Relaxed point defects in SrZnC2O6 (R-3)

Each is one defect in a periodic cell, named by the atoms that it adds and removes. Nearby atoms may have rearranged, and its site needn't be the most stable one. Unless it was free, the lattice is the bulk crystal's, which may come from another functional.

One O vacancy (C22O65Sr11Zn11), relaxed in r2SCAN:
109
Lattice="-2.4534 -1.4165 11.0884 -9.8135 2.8329 -5.5442 4.9068 -8.4988 -16.6326" pbc="T T T"
C -4.855 -5.33 -18.375
O -0.792 -6.653 -18.161
O -3.673 -5.777 -18.144
O -4.54 -4.06 -15.322
O 1.179 -6.789 -15.159
O -6.167 -2.552 -15.171
C -2.407 -7.108 -15.059
C 2.421 -7.105 -15.122
O -3.68 -6.915 -15.08
O -1.615 -6.092 -15.095
Zn -4.864 -5.664 -13.924
Zn -0.026 -5.663 -13.842
O -6.065 -4.426 -12.802
O -0.564 -7.325 -12.66
O -3.233 -5.219 -12.715
C -2.453 -4.196 -12.697
O 3.971 -8.954 -12.58
O -1.177 -4.372 -12.622
Sr 2.551 -7.145 -11.123
Sr -2.509 -7.022 -11.082
Sr -4.982 -2.913 -11.097
O -6.09 -5.293 -9.782
O -7.029 -2.486 -9.814
O -3.93 -4.78 -9.693
O 3.288 -8.965 -9.599
O -4.558 -6.911 -9.572
O 0.54 -6.87 -9.601
C -4.864 -5.664 -9.639
C -7.432 -1.304 -9.601
O -6.632 -0.288 -9.559
C 0.059 -5.678 -9.514
O -1.215 -5.509 -9.489
O 0.838 -4.656 -9.529
O -1.932 -2.638 -9.507
Zn 0.012 -8.499 -8.374
Zn -2.398 -4.258 -8.319
Zn -7.392 -4.824 -8.136
O 1.696 -8.129 -7.154
C 2.473 -7.106 -7.226
O 1.976 -5.922 -7.177
O -5.723 -3.978 -7.208
C -4.969 -2.934 -7.21
O -5.471 -1.753 -7.199
O -1.138 -7.328 -7.067
C -2.402 -7.094 -7.115
O -2.835 -5.882 -7.103
O -3.689 -3.095 -7.124
O -8.501 -3.394 -7.003
O -0.876 -3.661 -6.891
C 0.054 -2.773 -6.947
O -8.23 0.521 -6.925
Sr -7.445 -1.47 -5.605
Sr -2.468 -1.513 -5.554
Sr -9.785 2.808 -5.563
Sr -4.788 -5.651 -5.535
Sr 0.115 -5.667 -5.479
C -7.366 -4.246 -4.1
O -6.496 -3.3 -4.106
O 0.868 -7.601 -3.967
O -1.985 -5.403 -3.977
O -3.72 -4 -3.992
O 1.101 -3.938 -3.957
O -4.462 -1.177 -4.027
O -9.376 -1.149 -3.964
C -4.942 0.017 -3.988
O -6.217 0.197 -4.026
C -2.451 -4.207 -3.894
O -9.091 1.063 -3.851
O -1.667 -3.196 -3.803
C -9.858 0.036 -3.845
Zn -9.792 -2.829 -2.759
Zn -4.947 -2.791 -2.776
Zn 0.023 -2.839 -2.678
Zn -7.348 1.405 -2.741
O -5.408 -4.431 -1.586
O -8.151 -2.421 -1.569
O -6.113 -1.535 -1.585
C -7.391 -1.388 -1.582
O -2.801 -0.237 -1.57
O -0.856 -6.721 -1.52
C 0.081 -5.841 -1.495
C -2.473 -1.47 -1.483
O -7.895 -0.201 -1.522
O -0.193 -4.589 -1.378
O -3.383 -2.379 -1.431
O -1.236 -1.817 -1.32
Sr -2.337 -4.214 0.007
Sr -4.826 -0.029 -0.021
Sr -9.931 0.216 -0.048
O -2.132 0.16 1.389
O -6.19 -2.731 1.536
O -6.837 0.201 1.543
C -4.915 -2.879 1.598
O -4.149 -1.846 1.599
O -1.325 -2.644 1.744
Zn -7.405 -1.454 2.721
Zn -2.518 -1.363 2.791
O -5.744 -1.044 4.002
O -8.545 -0.265 4.042
O -3.694 -0.16 3.962
C -9.793 0.031 4.046
C -4.977 -0.013 3.953
O -1.163 -4.53 4.123
O -10.168 1.263 4.054
O -2.705 -2.93 4.232
O -3.723 -1.22 7.035
C -2.46 -1.44 7.132
O -6.6 -0.385 7.097
O -2.005 -2.631 7.221
